Relaxed structures from a DFT study of the reaction AlH3(N(CH3)3)* → AlH2(N(CH3)3)* + H* on Al-terminated θ-CuAl2(001) precovered with 1.1 dmap per nm²

They can include metastable forms and reference structures, such as a clean host or a free molecule. Learned potentials proposed many of the starting structures, and made any amorphous part.

A slab (Al80C10Cu30H24N2O2), relaxed in rev-vdW-DF2 with the first 60 atoms held:
148
Lattice="13.5152 0 0 0 13.5152 0 0 0 25" pbc="T T F"
Al 2.275 0.068 6
Al 5.474 0.428 6
Al 13.447 2.275 6
Al 3.131 2.635 6
Al 7.681 2.771 6
Al 10.88 3.131 6
Al 5.338 4.978 6
Al 8.537 5.338 6
Al 13.087 5.474 6
Al 2.771 5.834 6
Al 10.744 7.681 6
Al 0.428 8.041 6
Al 4.978 8.177 6
Al 8.177 8.537 6
Al 2.635 10.384 6
Al 5.834 10.744 6
Al 10.384 10.88 6
Al 0.068 11.24 6
Al 8.041 13.087 6
Al 11.24 13.447 6
Cu 0 0 7.218
Cu 9.461 1.352 7.218
Cu 5.406 2.703 7.218
Cu 1.352 4.055 7.218
Cu 10.812 5.406 7.218
Cu 6.758 6.758 7.218
Cu 2.703 8.109 7.218
Cu 12.164 9.461 7.218
Cu 8.109 10.812 7.218
Cu 4.055 12.164 7.218
Al 3.987 0.924 8.435
Al 7.186 1.284 8.435
Al 11.736 1.419 8.435
Al 1.419 1.779 8.435
Al 9.393 3.627 8.435
Al 12.591 3.987 8.435
Al 3.627 4.122 8.435
Al 6.826 4.482 8.435
Al 1.284 6.33 8.435
Al 4.482 6.69 8.435
Al 9.033 6.826 8.435
Al 12.232 7.186 8.435
Al 6.69 9.033 8.435
Al 9.889 9.393 8.435
Al 0.924 9.529 8.435
Al 4.122 9.889 8.435
Al 12.096 11.736 8.435
Al 1.779 12.096 8.435
Al 6.33 12.232 8.435
Al 9.529 12.591 8.435
Cu 0 0 9.653
Cu 9.461 1.352 9.653
Cu 5.406 2.703 9.653
Cu 1.352 4.055 9.653
Cu 10.812 5.406 9.653
Cu 6.758 6.758 9.653
Cu 2.703 8.109 9.653
Cu 12.164 9.461 9.653
Cu 8.109 10.812 9.653
Cu 4.055 12.164 9.653
Al 2.255 0.088 10.802
Al 5.536 0.401 10.757
Al 13.498 2.256 10.834
Al 3.098 2.624 10.807
Al 7.694 2.811 10.774
Al 10.928 3.119 10.768
Al 5.306 5.008 10.783
Al 8.547 5.383 10.826
Al 13.108 5.499 10.789
Al 2.773 5.831 10.806
Al 10.716 7.673 10.799
Al 0.424 8.028 10.799
Al 4.985 8.198 10.8
Al 8.18 8.514 10.811
Al 2.603 10.393 10.793
Al 5.821 10.737 10.806
Al 10.406 10.941 10.756
Al 0.065 11.239 10.816
Al 8.039 13.074 10.816
Al 11.254 13.441 10.813
Cu 9.434 1.32 12.101
Cu 5.37 2.691 12.104
Cu 2.702 8.117 12.095
Cu 12.15 9.435 12.12
Cu 8.097 10.797 12.123
Cu 4.029 12.174 12.119
Cu 0.026 0.033 12.182
Cu 1.363 4.01 12.173
Cu 10.754 5.459 12.166
Cu 6.797 6.77 12.168
Al 3.856 0.954 12.856
Al 9.848 9.279 12.86
Al 11.682 1.485 13.03
Al 9.332 3.58 13.007
Al 12.528 3.976 12.977
Al 3.683 4.283 13.025
Al 6.835 4.417 12.986
Al 12.39 7.123 13.022
Al 6.53 9.086 13.033
Al 1.718 11.938 13.029
Al 7.146 1.228 13.062
Al 1.359 6.315 13.143
Al 4.497 6.767 13.133
Al 0.896 9.464 13.137
Al 4.056 9.916 13.128
Al 12.059 11.723 13.086
Al 6.32 12.256 13.1
Al 9.577 12.554 13.085
Al 0.961 1.944 13.536
Al 8.851 6.38 13.531
O 2.684 1.385 14.231
O 9.428 8.095 14.229
H 4.99 0.64 15.542
H 10.259 10.367 15.546
C 2.876 1.133 15.637
C 9.703 8.269 15.633
H 12.39 0.796 15.741
N 0.585 2.038 15.74
H 9.919 4.255 15.737
N 8.738 6.002 15.738
H 2.584 0.084 15.84
H 4.647 2.369 15.828
H 12.31 3.152 15.796
H 7.567 4.243 15.796
H 6.635 5.767 15.845
H 10.857 5.763 15.79
H 10.747 7.944 15.82
H 0.411 13.427 15.783
H 0.286 4.133 15.861
H 8.524 10.077 15.854
C 4.319 1.343 16.06
C 9.542 9.715 16.069
C 13.404 0.799 16.164
H 2.322 3.125 16.18
C 13.325 3.206 16.212
C 7.544 5.263 16.204
C 9.951 5.267 16.166
H 7.702 7.768 16.191
C 1.94 2.102 16.336
C 8.716 7.358 16.338
H 4.42 1.169 17.143
H 9.733 9.803 17.15
H 13.345 0.755 17.267
H 13.277 3.207 17.317
H 7.533 5.221 17.309
H 9.988 5.201 17.27
H 1.893 1.902 17.423
H 8.921 7.303 17.423
